Relaxed surfaces of Lu3SeO4H (R-3m)

Miller indices refer to the conventional cell with roughly a = 3.7 Å, c = 63.1 Å. A slab's termination, or an adsorbate's site, needn't be the most stable one. Unless it was free, the lattice is the bulk crystal's, which may come from another functional.

A (0001) slab (2 H, 6 Lu, 8 O and 2 Se atoms), relaxed in r2SCAN+rVV10:
18
Lattice="3.6952 0 0 -1.8476 3.2002 0 0 0 35.9726" pbc="T T F"
H 0 0 7.704
O 0 0 8.665
Lu 0 2.133 9.903
O 1.848 1.067 10.469
O 0 2.133 12.126
Lu 1.848 1.067 12.691
Se 0 0 14.638
Lu 0 2.133 16.584
O 1.848 1.067 17.146
O 0 2.133 18.827
Lu 1.848 1.067 19.388
Se 0 0 21.335
Lu 0 2.133 23.282
O 1.848 1.067 23.847
O 0 2.133 25.504
Lu 1.848 1.067 26.069
O 0 0 27.308
H 0 0 28.268

A (0001) slab (4 H, 12 Lu, 16 O and 4 Se atoms), relaxed in r2SCAN+rVV10 with the first 20 atoms held:
36
Lattice="3.6952 0 0 -1.8476 3.2002 0 0 0 57.121" pbc="T T F"
O 1.848 1.067 17.139
O 0 2.133 18.834
Lu 1.848 1.067 19.402
Se 0 0 21.358
Lu 0 2.133 23.313
O 1.848 1.067 23.885
O 0 2.133 25.553
Lu 1.848 1.067 26.126
O 0 0 27.377
H 0 0 28.353
H 0 2.133 28.768
O 0 2.133 29.744
Lu 1.848 1.067 30.995
O 0 0 31.568
O 1.848 1.067 33.236
Lu 0 0 33.808
Se 0 2.133 35.763
Lu 1.848 1.067 37.719
O 0 0 38.287
O 1.848 1.067 39.982
H 0 0 7.703
O 0 0 8.662
Lu 0 2.133 9.9
O 1.848 1.067 10.465
O 0 2.133 12.122
Lu 1.848 1.067 12.687
Se 0 0 14.634
Lu 0 2.133 16.582
Lu 0 0 40.539
Se 0 2.133 42.487
Lu 1.848 1.067 44.434
O 0 0 44.999
O 1.848 1.067 46.656
Lu 0 0 47.221
O 0 2.133 48.459
H 0 2.133 49.418
